Relaxed structures: P63/mcm Hf5Ge3(0001) on Fm-3m Be2C(111)

1 cell of Hf5Ge3(0001) on 7 of Be2C(111), with [11-20] along [2-31]; the film is strained by +2.1% and +2.1% in the plane and −0.8% along its normal. The learned potential PET-MAD placed the film on the substrate, for up to three pairs of terminations. DFT then relaxed up to 6 Å on each side of the interface, with the rest of the substrate held and the rest of the film rigid, and the same atoms of each slab alone.

The interface (112 Be, 56 C, 15 Ge and 25 Hf atoms), relaxed in r2SCAN+rVV10:
208
Lattice="-1.5291 7.9457 0 -6.1166 -5.2971 0 0 0 46.08" pbc="T T F"
Be -6.116 -1.764 6.518
Be -3.058 -1.764 6.518
Be -4.587 0.885 6.518
Be -1.529 0.885 6.518
Be -6.116 3.534 6.518
Be -3.058 3.534 6.518
Be -1.529 6.182 6.518
C -6.115 -3.531 6.991
C -4.586 -0.882 6.991
C -1.528 -0.882 6.991
C -6.115 1.767 6.991
C -3.057 1.767 6.991
C -4.586 4.415 6.991
C -1.528 4.415 6.991
Be -6.116 -5.296 7.612
Be -4.586 -2.647 7.612
Be -6.115 0.002 7.612
Be -3.057 0.001 7.612
Be -4.586 2.65 7.612
Be -1.528 2.65 7.612
Be -3.057 5.299 7.612
Be -6.115 -3.53 8.867
Be -4.586 -0.882 8.867
Be -1.528 -0.882 8.867
Be -6.115 1.767 8.867
Be -3.057 1.767 8.867
Be -4.586 4.415 8.867
Be -1.528 4.415 8.867
C -4.587 -2.648 9.504
C -6.116 0.001 9.504
C -3.058 0.001 9.504
C 0 0.001 9.504
C -4.587 2.649 9.504
C -1.529 2.649 9.504
C -3.058 5.298 9.504
Be -6.116 -1.765 10.113
Be -3.058 -1.765 10.113
Be -4.587 0.883 10.113
Be -1.529 0.883 10.113
Be -6.116 3.532 10.113
Be -3.058 3.532 10.113
Be -1.529 6.181 10.113
Be -4.587 -2.649 11.355
Be -6.117 0 11.355
Be -3.058 0 11.355
Be 0 0 11.355
Be -4.587 2.649 11.355
Be -1.529 2.649 11.355
Be -3.058 5.297 11.355
C -6.117 -1.766 11.979
C -3.058 -1.766 11.979
C -4.587 0.883 11.979
C -1.529 0.883 11.979
C -6.117 3.531 11.979
C -3.058 3.531 11.979
C -1.529 6.18 11.979
Be -6.117 -3.531 12.603
Be -4.587 -0.883 12.603
Be -1.529 -0.883 12.603
Be -6.117 1.766 12.603
Be -3.058 1.766 12.603
Be -4.587 4.414 12.603
Be -1.529 4.414 12.603
Be -6.117 -1.766 13.852
Be -3.058 -1.766 13.852
Be -4.587 0.883 13.852
Be -1.529 0.883 13.852
Be -6.117 3.531 13.852
Be -3.058 3.531 13.852
Be -1.529 6.18 13.852
C -6.117 -3.531 14.476
C -4.587 -0.883 14.476
C -1.529 -0.883 14.476
C -6.117 1.766 14.476
C -3.058 1.766 14.476
C -4.587 4.414 14.476
C -1.529 4.414 14.476
Be -4.587 -2.649 15.1
Be -6.117 0 15.1
Be -3.058 0 15.1
Be 0 0 15.1
Be -4.587 2.649 15.1
Be -1.529 2.649 15.1
Be -3.058 5.297 15.1
Be -6.117 -3.531 16.349
Be -4.587 -0.883 16.349
Be -1.529 -0.883 16.349
Be -6.117 1.766 16.349
Be -3.058 1.766 16.349
Be -4.587 4.414 16.349
Be -1.529 4.414 16.349
C -4.587 -2.649 16.973
C -6.117 0 16.973
C -3.058 0 16.973
C 0 0 16.973
C -4.587 2.649 16.973
C -1.529 2.649 16.973
C -3.058 5.297 16.973
Be -6.117 -1.766 17.597
Be -3.058 -1.766 17.597
Be -4.587 0.883 17.597
Be -1.529 0.883 17.597
Be -6.117 3.531 17.597
Be -3.058 3.531 17.597
Be -1.529 6.18 17.597
Be -4.587 -2.649 18.846
Be -6.117 0 18.846
Be -3.058 0 18.846
Be 0 0 18.846
Be -4.587 2.649 18.846
Be -1.529 2.649 18.846
Be -3.058 5.297 18.846
C -6.117 -1.766 19.47
C -3.058 -1.766 19.47
C -4.587 0.883 19.47
C -1.529 0.883 19.47
C -6.117 3.531 19.47
C -3.058 3.531 19.47
C -1.529 6.18 19.47
Be -6.117 -3.531 20.095
Be -4.587 -0.883 20.095
Be -1.529 -0.883 20.095
Be -6.117 1.766 20.095
Be -3.058 1.766 20.095
Be -4.587 4.414 20.095
Be -1.529 4.414 20.095
Be -6.117 -1.767 21.335
Be -3.057 -1.765 21.335
Be -4.589 0.885 21.335
Be -1.525 0.886 21.344
Be -6.116 3.526 21.344
Be -3.059 3.532 21.347
Be -1.534 6.183 21.344
C -4.588 -0.883 21.912
C -6.125 -3.53 21.962
C -1.526 -0.889 21.962
C -6.112 1.773 21.963
C -3.053 1.777 21.983
C -4.581 4.403 21.985
C -1.541 4.414 21.983
Be -6.116 -5.296 22.584
Be -4.589 -2.654 22.573
Be -6.12 0.005 22.571
Be -3.055 0.001 22.57
Be -4.588 2.633 22.59
Be -1.517 2.656 22.588
Be -3.072 5.305 22.588
Be -4.588 -0.885 23.719
Be -6.122 -3.597 23.866
Be -1.469 -0.851 23.863
Be -6.173 1.803 23.869
Be -3.004 1.79 23.895
Be -4.594 4.357 23.896
Be -1.577 4.452 23.89
C -4.589 -2.607 24.412
C -6.082 -0.021 24.412
C -3.094 -0.019 24.409
C 0 0.001 24.467
C -1.538 2.62 24.573
C -4.609 2.667 24.584
C -3.03 5.306 24.568
Be -2.962 -1.802 24.844
Be -4.596 0.976 24.839
Be -6.206 -1.824 24.851
Be -1.543 0.819 25.172
Be -3.057 3.537 25.249
Be -6.169 3.579 25.174
Be -1.469 6.2 25.173
Hf -4.591 -0.891 26.248
Hf -4.523 2.298 27.299
Hf -1.282 2.865 27.325
Hf -3.381 5.42 27.335
Ge -4.501 -3.361 27.473
Ge -6.776 0.27 27.476
Ge -2.482 0.407 27.477
Hf -7.636 2.653 28.542
Hf -4.586 -0.895 28.886
Ge -6.209 -2.839 30.107
Ge -2.088 -1.334 30.093
Ge -5.452 1.506 30.086
Hf -2.676 1.521 30.148
Hf -4.956 4.194 30.145
Hf -1.513 4.86 30.155
Hf -4.58 -0.887 31.5
Hf -1.527 7.932 31.451
Ge -4.489 -3.395 32.863
Ge -6.802 0.276 32.863
Ge -2.467 0.443 32.864
Hf -4.607 2.183 32.863
Hf -1.121 2.85 32.862
Hf -3.441 5.536 32.863
Hf -4.585 -0.89 34.228
Hf -1.528 7.938 34.228
Ge -6.202 -2.83 35.6
Ge -2.1 -1.319 35.603
Ge -5.456 1.481 35.599
Hf -2.676 1.499 35.61
Hf -5.003 4.21 35.61
Hf -1.492 4.871 35.612
Hf -4.59 -0.889 36.943
Hf -0.002 -0.002 37.191
Hf -4.546 2.25 38.144
Hf -1.224 2.879 38.137
Hf -3.422 5.447 38.145
Ge -4.525 -3.345 38.39
Ge -6.754 0.285 38.386
Ge -2.495 0.387 38.39
Hf -4.601 -0.883 39.648

The strained slab of P63/mcm Hf5Ge3(0001) alone (15 Ge and 25 Hf atoms), relaxed in r2SCAN+rVV10:
40
Lattice="-1.5291 7.9457 0 -6.1166 -5.2971 0 0 0 26.88" pbc="T T F"
Hf -4.586 -0.896 6.701
Ge -6.768 0.283 7.836
Ge -2.476 0.418 7.845
Ge -4.511 -3.368 7.858
Hf -4.538 2.244 8.165
Hf -1.21 2.883 8.17
Hf -3.422 5.45 8.183
Hf -1.535 7.939 9.106
Hf -4.582 -0.886 9.348
Ge -6.19 -2.833 10.712
Ge -2.103 -1.315 10.719
Ge -5.459 1.488 10.701
Hf -2.67 1.5 10.704
Hf -4.986 4.204 10.703
Hf -1.494 4.88 10.695
Hf -1.528 7.937 12.042
Hf -4.589 -0.88 12.058
Ge -4.494 -3.39 13.444
Ge -6.807 0.281 13.444
Ge -2.473 0.448 13.445
Hf -4.612 2.187 13.444
Hf -1.127 2.855 13.443
Hf -3.446 5.541 13.444
Hf -4.591 -0.885 14.81
Hf -0.004 -0.003 14.809
Ge -6.207 -2.825 16.181
Ge -2.106 -1.315 16.184
Ge -5.461 1.486 16.181
Hf -2.681 1.504 16.192
Hf -5.008 4.215 16.192
Hf -1.497 4.876 16.193
Hf -4.595 -0.885 17.524
Hf -0.007 0.003 17.772
Hf -4.551 2.255 18.725
Hf -1.229 2.884 18.718
Hf -3.427 5.452 18.726
Ge -4.53 -3.34 18.972
Ge -6.76 0.29 18.967
Ge -2.5 0.392 18.972
Hf -4.606 -0.878 20.229

The interface (112 Be, 56 C, 15 Ge and 25 Hf atoms), relaxed in r2SCAN+rVV10:
208
Lattice="-1.5291 7.9457 0 -6.1166 -5.2971 0 0 0 46.08" pbc="T T F"
Be -6.116 -1.764 7.028
Be -3.058 -1.764 7.028
Be -4.587 0.885 7.028
Be -1.529 0.885 7.028
Be -6.116 3.534 7.028
Be -3.058 3.534 7.028
Be -1.529 6.182 7.028
C -6.115 -3.531 7.501
C -4.586 -0.882 7.501
C -1.528 -0.882 7.501
C -6.115 1.767 7.501
C -3.057 1.767 7.501
C -4.586 4.415 7.501
C -1.528 4.415 7.501
Be -6.116 -5.296 8.122
Be -4.586 -2.647 8.122
Be -6.115 0.002 8.122
Be -3.057 0.001 8.122
Be -4.586 2.65 8.122
Be -1.528 2.65 8.122
Be -3.057 5.299 8.122
Be -6.115 -3.53 9.377
Be -4.586 -0.882 9.377
Be -1.528 -0.882 9.377
Be -6.115 1.767 9.377
Be -3.057 1.767 9.377
Be -4.586 4.415 9.377
Be -1.528 4.415 9.377
C -4.587 -2.648 10.013
C -6.116 0.001 10.013
C -3.058 0.001 10.013
C 0 0.001 10.013
C -4.587 2.649 10.013
C -1.529 2.649 10.013
C -3.058 5.298 10.013
Be -6.116 -1.765 10.622
Be -3.058 -1.765 10.622
Be -4.587 0.883 10.622
Be -1.529 0.883 10.622
Be -6.116 3.532 10.622
Be -3.058 3.532 10.622
Be -1.529 6.181 10.622
Be -4.587 -2.649 11.864
Be -6.117 0 11.864
Be -3.058 0 11.864
Be 0 0 11.864
Be -4.587 2.649 11.864
Be -1.529 2.649 11.864
Be -3.058 5.297 11.864
C -6.117 -1.766 12.489
C -3.058 -1.766 12.489
C -4.587 0.883 12.489
C -1.529 0.883 12.489
C -6.117 3.531 12.489
C -3.058 3.531 12.489
C -1.529 6.18 12.489
Be -6.117 -3.531 13.113
Be -4.587 -0.883 13.113
Be -1.529 -0.883 13.113
Be -6.117 1.766 13.113
Be -3.058 1.766 13.113
Be -4.587 4.414 13.113
Be -1.529 4.414 13.113
Be -6.117 -1.766 14.361
Be -3.058 -1.766 14.361
Be -4.587 0.883 14.361
Be -1.529 0.883 14.361
Be -6.117 3.531 14.361
Be -3.058 3.531 14.361
Be -1.529 6.18 14.361
C -6.117 -3.531 14.986
C -4.587 -0.883 14.986
C -1.529 -0.883 14.986
C -6.117 1.766 14.986
C -3.058 1.766 14.986
C -4.587 4.414 14.986
C -1.529 4.414 14.986
Be -4.587 -2.649 15.61
Be -6.117 0 15.61
Be -3.058 0 15.61
Be 0 0 15.61
Be -4.587 2.649 15.61
Be -1.529 2.649 15.61
Be -3.058 5.297 15.61
Be -6.117 -3.531 16.859
Be -4.587 -0.883 16.859
Be -1.529 -0.883 16.859
Be -6.117 1.766 16.859
Be -3.058 1.766 16.859
Be -4.587 4.414 16.859
Be -1.529 4.414 16.859
C -4.587 -2.649 17.483
C -6.117 0 17.483
C -3.058 0 17.483
C 0 0 17.483
C -4.587 2.649 17.483
C -1.529 2.649 17.483
C -3.058 5.297 17.483
Be -6.117 -1.766 18.107
Be -3.058 -1.766 18.107
Be -4.587 0.883 18.107
Be -1.529 0.883 18.107
Be -6.117 3.531 18.107
Be -3.058 3.531 18.107
Be -1.529 6.18 18.107
Be -4.587 -2.649 19.356
Be -6.117 0 19.356
Be -3.058 0 19.356
Be 0 0 19.356
Be -4.587 2.649 19.356
Be -1.529 2.649 19.356
Be -3.058 5.297 19.356
C -6.117 -1.766 19.98
C -3.058 -1.766 19.98
C -4.587 0.883 19.98
C -1.529 0.883 19.98
C -6.117 3.531 19.98
C -3.058 3.531 19.98
C -1.529 6.18 19.98
Be -6.117 -3.531 20.604
Be -4.587 -0.883 20.604
Be -1.529 -0.883 20.604
Be -6.117 1.766 20.604
Be -3.058 1.766 20.604
Be -4.587 4.414 20.604
Be -1.529 4.414 20.604
Be -3.054 -1.752 21.849
Be -6.117 3.523 21.846
Be -1.524 6.175 21.85
Be -6.12 -1.759 21.85
Be -4.591 0.886 21.855
Be -1.524 0.883 21.856
Be -3.057 3.517 21.85
C -6.103 -3.539 22.451
C -4.588 -0.882 22.465
C -1.528 -0.901 22.486
C -6.109 1.766 22.454
C -3.059 1.774 22.482
C -4.578 4.422 22.48
C -1.543 4.41 22.491
Be -4.585 -2.633 23.057
Be -6.135 -0.002 23.115
Be -3.055 0.028 23.097
Be -7.636 2.617 23.092
Be -1.52 2.634 23.089
Be -4.591 2.655 23.125
Be -3.044 5.283 23.065
Be -6.123 -3.527 24.294
Be -4.556 -0.875 24.342
Be -6.127 1.731 24.324
Be -4.55 4.471 24.315
Be -1.598 -0.894 24.39
Be -3.042 1.845 24.432
Be -1.605 4.327 24.439
C -3.041 0.009 24.94
C -1.422 2.575 24.906
C -4.593 -2.608 24.961
C -6.125 0.026 24.961
C -7.618 2.599 24.951
C -4.651 2.674 25.028
C -3.121 5.266 25.157
Be -6.184 3.671 25.384
Be -1.636 6.089 25.473
Be -6.025 -1.715 25.564
Be -4.444 0.806 25.591
Be -1.469 0.757 25.613
Be -3.124 -1.662 25.791
Be -4.333 4.064 26.281
Hf -6.151 1.881 26.888
Hf -2.065 2.927 26.893
Hf -4.837 -2.901 28.027
Ge -0.916 0.526 28.09
Hf -3.006 5.678 28.138
Ge -6.37 -0.6 28.193
Hf -3.676 0.294 28.252
Ge -4.291 3.208 28.475
Hf -6.463 1.937 29.644
Hf -1.797 2.79 29.655
Hf -1.807 -0.241 30.929
Ge -1.912 5.313 30.942
Ge -5.722 -3.648 30.954
Hf -5.282 -0.944 30.955
Ge -3.97 1.475 30.96
Hf -4.497 4.34 31.005
Hf -6.425 1.935 32.343
Hf -1.837 2.817 32.344
Hf -4.916 -2.938 33.709
Ge -6.327 -0.569 33.708
Hf -3.75 0.415 33.708
Ge -0.995 0.453 33.709
Ge -4.306 3.269 33.709
Hf -2.959 5.676 33.707
Hf -6.423 1.933 35.111
Hf -1.837 2.816 35.11
Hf -5.288 -0.931 36.414
Hf -1.828 -0.263 36.417
Hf -4.51 4.356 36.415
Ge -5.754 -3.668 36.468
Ge -3.965 1.51 36.469
Ge -1.904 5.313 36.467
Hf -6.426 1.933 38.02
Hf -1.839 2.82 38.019
Hf -4.819 -2.854 39.017
Hf -3.725 0.276 39.01
Hf -3.093 5.722 39.009
Ge -6.321 -0.575 39.139
Ge -1.001 0.451 39.145
Ge -4.306 3.272 39.14

The strained slab of P63/mcm Hf5Ge3(0001) alone (15 Ge and 25 Hf atoms), relaxed in r2SCAN+rVV10:
40
Lattice="-1.5291 7.9457 0 -6.1166 -5.2971 0 0 0 25.6" pbc="T T F"
Hf -6.421 1.864 6.688
Hf -1.819 2.809 6.688
Ge -0.938 0.438 7.84
Ge -4.269 3.182 7.85
Ge -6.351 -0.599 7.88
Hf -4.859 -2.972 8.216
Hf -3.711 0.345 8.214
Hf -3.013 5.661 8.18
Hf -6.388 1.895 9.373
Hf -1.804 2.76 9.373
Ge -5.706 -3.704 10.8
Hf -5.248 -0.981 10.77
Hf -1.771 -0.295 10.756
Ge -3.924 1.441 10.798
Hf -4.469 4.273 10.758
Ge -1.874 5.265 10.762
Hf -6.396 1.888 12.137
Hf -1.808 2.771 12.137
Hf -4.887 -2.985 13.502
Ge -6.298 -0.616 13.502
Hf -3.721 0.368 13.502
Ge -0.966 0.406 13.502
Ge -4.277 3.222 13.503
Hf -2.93 5.629 13.501
Hf -6.394 1.886 14.904
Hf -1.808 2.769 14.904
Hf -5.259 -0.978 16.208
Hf -1.799 -0.31 16.211
Hf -4.481 4.31 16.209
Ge -5.725 -3.715 16.262
Ge -3.936 1.463 16.263
Ge -1.875 5.266 16.26
Hf -6.397 1.886 17.814
Hf -1.81 2.772 17.813
Hf -4.79 -2.901 18.81
Hf -3.696 0.23 18.804
Hf -3.064 5.675 18.803
Ge -6.292 -0.622 18.933
Ge -0.972 0.404 18.939
Ge -4.277 3.225 18.933

The interface (112 Be, 56 C, 15 Ge and 25 Hf atoms), relaxed in r2SCAN+rVV10:
208
Lattice="-1.5291 7.9457 0 -6.1166 -5.2971 0 0 0 46.08" pbc="T T F"
Be -6.116 -1.764 6.679
Be -3.058 -1.764 6.679
Be -4.587 0.885 6.679
Be -1.529 0.885 6.679
Be -6.116 3.534 6.679
Be -3.058 3.534 6.679
Be -1.529 6.182 6.679
C -6.115 -3.531 7.152
C -4.586 -0.882 7.152
C -1.528 -0.882 7.152
C -6.115 1.767 7.152
C -3.057 1.767 7.152
C -4.586 4.415 7.152
C -1.528 4.415 7.152
Be -6.116 -5.296 7.773
Be -4.586 -2.647 7.773
Be -6.115 0.002 7.773
Be -3.057 0.001 7.773
Be -4.586 2.65 7.773
Be -1.528 2.65 7.773
Be -3.057 5.299 7.773
Be -6.115 -3.53 9.028
Be -4.586 -0.882 9.028
Be -1.528 -0.882 9.028
Be -6.115 1.767 9.028
Be -3.057 1.767 9.028
Be -4.586 4.415 9.028
Be -1.528 4.415 9.028
C -4.587 -2.648 9.664
C -6.116 0.001 9.664
C -3.058 0.001 9.664
C 0 0.001 9.664
C -4.587 2.649 9.664
C -1.529 2.649 9.664
C -3.058 5.298 9.664
Be -6.116 -1.765 10.273
Be -3.058 -1.765 10.273
Be -4.587 0.883 10.273
Be -1.529 0.883 10.273
Be -6.116 3.532 10.273
Be -3.058 3.532 10.273
Be -1.529 6.181 10.273
Be -4.587 -2.649 11.515
Be -6.117 0 11.515
Be -3.058 0 11.515
Be 0 0 11.515
Be -4.587 2.649 11.515
Be -1.529 2.649 11.515
Be -3.058 5.297 11.515
C -6.117 -1.766 12.14
C -3.058 -1.766 12.14
C -4.587 0.883 12.14
C -1.529 0.883 12.14
C -6.117 3.531 12.14
C -3.058 3.531 12.14
C -1.529 6.18 12.14
Be -6.117 -3.531 12.764
Be -4.587 -0.883 12.764
Be -1.529 -0.883 12.764
Be -6.117 1.766 12.764
Be -3.058 1.766 12.764
Be -4.587 4.414 12.764
Be -1.529 4.414 12.764
Be -6.117 -1.766 14.012
Be -3.058 -1.766 14.012
Be -4.587 0.883 14.012
Be -1.529 0.883 14.012
Be -6.117 3.531 14.012
Be -3.058 3.531 14.012
Be -1.529 6.18 14.012
C -6.117 -3.531 14.637
C -4.587 -0.883 14.637
C -1.529 -0.883 14.637
C -6.117 1.766 14.637
C -3.058 1.766 14.637
C -4.587 4.414 14.637
C -1.529 4.414 14.637
Be -4.587 -2.649 15.261
Be -6.117 0 15.261
Be -3.058 0 15.261
Be 0 0 15.261
Be -4.587 2.649 15.261
Be -1.529 2.649 15.261
Be -3.058 5.297 15.261
Be -6.117 -3.531 16.51
Be -4.587 -0.883 16.51
Be -1.529 -0.883 16.51
Be -6.117 1.766 16.51
Be -3.058 1.766 16.51
Be -4.587 4.414 16.51
Be -1.529 4.414 16.51
C -4.587 -2.649 17.134
C -6.117 0 17.134
C -3.058 0 17.134
C 0 0 17.134
C -4.587 2.649 17.134
C -1.529 2.649 17.134
C -3.058 5.297 17.134
Be -6.117 -1.766 17.758
Be -3.058 -1.766 17.758
Be -4.587 0.883 17.758
Be -1.529 0.883 17.758
Be -6.117 3.531 17.758
Be -3.058 3.531 17.758
Be -1.529 6.18 17.758
Be -4.587 -2.649 19.007
Be -6.117 0 19.007
Be -3.058 0 19.007
Be 0 0 19.007
Be -4.587 2.649 19.007
Be -1.529 2.649 19.007
Be -3.058 5.297 19.007
C -6.117 -1.766 19.631
C -3.058 -1.766 19.631
C -4.587 0.883 19.631
C -1.529 0.883 19.631
C -6.117 3.531 19.631
C -3.058 3.531 19.631
C -1.529 6.18 19.631
Be -6.117 -3.531 20.255
Be -4.587 -0.883 20.255
Be -1.529 -0.883 20.255
Be -6.117 1.766 20.255
Be -3.058 1.766 20.255
Be -4.587 4.414 20.255
Be -1.529 4.414 20.255
Be -6.112 -1.755 21.497
Be -3.059 -1.765 21.503
Be -4.587 0.886 21.509
Be -1.523 0.874 21.498
Be -6.119 3.53 21.51
Be -3.07 3.531 21.497
Be -1.527 6.179 21.51
C -6.119 -3.549 22.115
C -4.594 -0.875 22.112
C -1.519 -0.881 22.113
C -3.073 1.777 22.114
C -4.591 4.405 22.114
C -1.512 4.422 22.115
C -6.116 1.766 22.186
Be -4.587 -2.644 22.726
Be -3.055 -0.003 22.727
Be -1.529 2.649 22.711
Be -3.063 5.297 22.727
Be -6.099 0.001 22.759
Be -4.597 2.663 22.76
Be -1.536 7.929 22.761
Be -6.128 -3.514 23.981
Be -4.582 -0.878 24.035
Be -1.528 -0.887 24.037
Be -3.04 1.768 23.98
Be -4.59 4.417 24.038
Be -1.54 4.398 23.98
Be -6.115 1.761 24.148
C -4.593 -2.637 24.545
C -3.046 -0.002 24.54
C -1.529 2.65 24.549
C -3.065 5.289 24.547
C -6.083 -0.03 24.768
C -0.043 -0.013 24.767
C -4.575 2.692 24.768
Be -6.141 -1.838 25.184
Be -3.058 -1.763 25.158
Be -1.591 0.943 25.188
Be -6.183 3.584 25.245
Be -2.975 3.551 25.192
Be -4.5 0.913 25.254
Be -1.543 6.09 25.254
Ge -5.056 -3.025 27.213
Ge -3.148 0.596 27.246
Hf -5.863 -0.028 27.314
Hf -4.664 2.894 27.298
Ge -2.486 5.067 27.254
Hf -1.698 7.761 27.287
Hf -1.517 2.635 28.179
Hf -3.066 -1.775 28.485
Ge -5.535 -1.349 29.897
Ge -1.449 0.16 29.897
Ge -3.709 3.804 29.901
Hf -4.957 -4.2 30.023
Hf -4.197 1.086 30.014
Hf -1.555 5.699 30.041
Hf -1.527 2.642 31.232
Hf -3.067 -1.783 31.289
Ge -5.182 -3.119 32.675
Hf -5.727 -0.263 32.674
Hf -0.408 -0.232 32.675
Ge -3.153 0.726 32.675
Hf -4.568 3.092 32.675
Ge -2.368 4.992 32.675
Hf -3.059 -1.782 34.039
Hf -1.53 2.632 34.04
Hf -4.979 -4.167 35.431
Ge -5.523 -1.338 35.407
Ge -1.441 0.13 35.411
Hf -4.165 1.072 35.429
Ge -3.741 3.805 35.409
Hf -1.565 5.693 35.433
Hf -3.06 -1.781 36.809
Hf -1.53 2.634 36.809
Hf -5.738 -0.211 37.981
Hf -0.368 -0.239 37.985
Hf -4.604 3.066 37.984
Ge -5.192 -3.068 38.294
Ge -3.107 0.713 38.291
Ge -2.411 4.968 38.291
Hf -3.063 -1.773 39.518
Hf -1.533 2.644 39.518

The strained slab of P63/mcm Hf5Ge3(0001) alone (15 Ge and 25 Hf atoms), relaxed in r2SCAN+rVV10:
40
Lattice="-1.5291 7.9457 0 -6.1166 -5.2971 0 0 0 25.6" pbc="T T F"
Ge -5.16 -3.147 6.59
Ge -3.203 0.754 6.56
Ge -2.329 5.029 6.591
Hf -5.72 -0.245 6.814
Hf -4.561 3.097 6.814
Hf -0.323 -0.244 6.853
Hf -3.052 -1.755 7.765
Hf -1.531 2.632 7.764
Hf -4.97 -4.165 9.396
Ge -5.517 -1.351 9.359
Ge -1.477 0.156 9.362
Hf -4.227 1.109 9.366
Ge -3.719 3.839 9.359
Hf -1.549 5.712 9.397
Hf -3.068 -1.767 10.691
Hf -1.538 2.651 10.69
Ge -5.183 -3.105 12.097
Hf -5.729 -0.248 12.097
Hf -0.41 -0.217 12.097
Ge -3.154 0.74 12.098
Hf -4.57 3.107 12.098
Ge -2.37 5.007 12.098
Hf -3.06 -1.767 13.462
Hf -1.532 2.646 13.463
Ge -5.525 -1.324 14.83
Ge -1.443 0.145 14.834
Ge -3.743 3.82 14.832
Hf -4.981 -4.152 14.854
Hf -4.166 1.087 14.852
Hf -1.567 5.708 14.856
Hf -3.062 -1.766 16.231
Hf -1.531 2.648 16.232
Hf -5.74 -0.196 17.404
Hf -0.37 -0.224 17.407
Hf -4.606 3.08 17.407
Ge -5.194 -3.053 17.716
Ge -3.109 0.728 17.714
Ge -2.412 4.982 17.714
Hf -3.065 -1.759 18.94
Hf -1.535 2.659 18.941
